Relaxed structures from a DFT study of HfCl4 adsorbed on a free sheet of graphene

They can include metastable forms and reference structures, such as a clean host or a free molecule. Learned potentials proposed many of the starting structures, and made any amorphous part.

A slab (C50Cl4Hf), relaxed in r2SCAN+rVV10 with the first atom held:
55
Lattice="12.2736 0 0 -6.1368 10.6293 0 0 0 21" pbc="T T F"
C 0 0 5.001
C 2.454 0 5.004
C 4.909 0 5.013
C 7.364 0 5.019
C 9.819 0 5.018
C 0 1.417 5.011
C 2.454 1.417 5.014
C 4.909 1.417 5.021
C 7.364 1.417 5.024
C 9.819 1.417 5.02
C -1.228 2.126 5.018
C 1.227 2.126 5.017
C 3.682 2.126 5.024
C 6.136 2.126 5.026
C 8.591 2.126 5.025
C -1.228 3.543 5.021
C 1.227 3.543 5.025
C 3.682 3.543 5.031
C 6.137 3.543 5.03
C 8.591 3.543 5.024
C -2.455 4.252 5.018
C 0 4.252 5.023
C 2.454 4.252 5.03
C 4.909 4.252 5.032
C 7.364 4.252 5.026
C -2.455 5.669 5.01
C 0 5.669 5.022
C 2.454 5.669 5.031
C 4.909 5.669 5.03
C 7.364 5.669 5.02
C -3.682 6.377 5.011
C -1.228 6.377 5.014
C 1.227 6.378 5.027
C 3.682 6.378 5.03
C 6.137 6.378 5.023
C -3.683 7.794 5.012
C -1.227 7.794 5.017
C 1.227 7.795 5.022
C 3.682 7.795 5.025
C 6.137 7.795 5.013
C -4.91 8.504 5.003
C -2.455 8.504 5.019
C 0 8.504 5.015
C 2.454 8.504 5.024
C 4.909 8.504 5.016
C -4.91 9.921 4.996
C -2.455 9.922 5.013
C 0 9.921 5.012
C 2.454 9.921 5.021
C 4.909 9.921 5.011
Cl -2.509 6.299 8.382
Cl -4.408 9.574 8.367
Cl -0.622 9.582 8.386
Hf -2.517 8.486 9.102
Cl -2.529 8.49 11.401

A slab (C50Cl4Hf), relaxed in r2SCAN+rVV10 with the first atom held:
55
Lattice="12.2736 0 0 -6.1368 10.6293 0 0 0 21" pbc="T T F"
C 0 0 5.001
C 2.455 0 4.989
C 4.909 0 4.988
C 7.364 0 4.997
C 9.819 0 5.001
C 0 1.417 5
C 2.455 1.417 4.997
C 4.909 1.417 4.999
C 7.364 1.417 5
C 9.819 1.417 4.998
C -1.227 2.126 4.996
C 1.227 2.126 4.999
C 3.682 2.126 5.001
C 6.137 2.126 5.002
C 8.591 2.126 4.997
C -1.227 3.543 4.985
C 1.227 3.543 4.996
C 3.682 3.543 5.003
C 6.137 3.543 5.001
C 8.592 3.543 4.989
C -2.455 4.252 4.977
C 0 4.252 4.985
C 2.455 4.252 5
C 4.909 4.252 5.003
C 7.364 4.252 4.99
C -2.455 5.669 4.963
C 0 5.669 4.978
C 2.455 5.669 4.998
C 4.91 5.669 4.998
C 7.364 5.669 4.978
C -3.682 6.377 4.961
C -1.227 6.378 4.964
C 1.227 6.378 4.989
C 3.682 6.378 5
C 6.137 6.378 4.987
C -3.682 7.795 4.961
C -1.227 7.795 4.963
C 1.227 7.795 4.988
C 3.682 7.795 4.998
C 6.137 7.795 4.987
C -4.91 8.503 4.977
C -2.455 8.504 4.962
C 0 8.503 4.978
C 2.455 8.503 4.996
C 4.91 8.503 4.997
C -4.909 9.92 4.989
C -2.455 9.921 4.978
C 0 9.92 4.987
C 2.455 9.921 4.998
C 4.91 9.921 5
Cl -1.247 5.136 8.355
Cl 7.761 7.039 8.359
Cl -1.233 8.918 8.357
Hf -2.329 7.03 9.091
Cl -2.326 7.029 11.39

A slab (C50Cl4Hf), relaxed in r2SCAN+rVV10 with the first atom held:
55
Lattice="12.2736 0 0 -6.1368 10.6293 0 0 0 21" pbc="T T F"
C 0 0 5.001
C 2.455 0 4.994
C 4.909 0 5.003
C 7.364 0 5.009
C 9.819 0 5.01
C -0.001 1.417 5.003
C 2.456 1.417 4.997
C 4.909 1.417 4.997
C 7.364 1.417 5.007
C 9.819 1.417 5.005
C -1.228 2.126 4.999
C 1.227 2.126 5.005
C 3.682 2.126 4.99
C 6.137 2.126 5.002
C 8.591 2.126 5.006
C -1.227 3.543 4.993
C 1.227 3.544 4.999
C 3.682 3.543 4.988
C 6.137 3.543 5.001
C 8.592 3.543 5.004
C -2.454 4.252 5
C 0 4.252 4.995
C 2.455 4.252 4.994
C 4.909 4.252 4.997
C 7.364 4.252 5.004
C -2.455 5.669 5.003
C 0 5.669 5.001
C 2.455 5.669 5.001
C 4.909 5.669 5.003
C 7.364 5.669 5.005
C -3.682 6.378 5.005
C -1.227 6.378 5.004
C 1.227 6.378 5.005
C 3.682 6.378 5.005
C 6.137 6.378 5.006
C -3.682 7.795 5.004
C -1.227 7.795 5.006
C 1.227 7.795 5.009
C 3.682 7.795 5.009
C 6.137 7.795 5.006
C -4.909 8.504 5.001
C -2.455 8.504 5.004
C 0 8.504 5.009
C 2.455 8.504 5.011
C 4.91 8.504 5.008
C -4.909 9.921 4.994
C -2.455 9.921 5
C 0 9.921 5.008
C 2.455 9.921 5.012
C 4.91 9.921 5.007
Cl 3.209 3.062 8.357
Cl -0.573 3.251 8.361
Cl -4.982 10.511 8.357
Hf 1.264 2.064 9.081
Cl 1.267 2.059 11.38
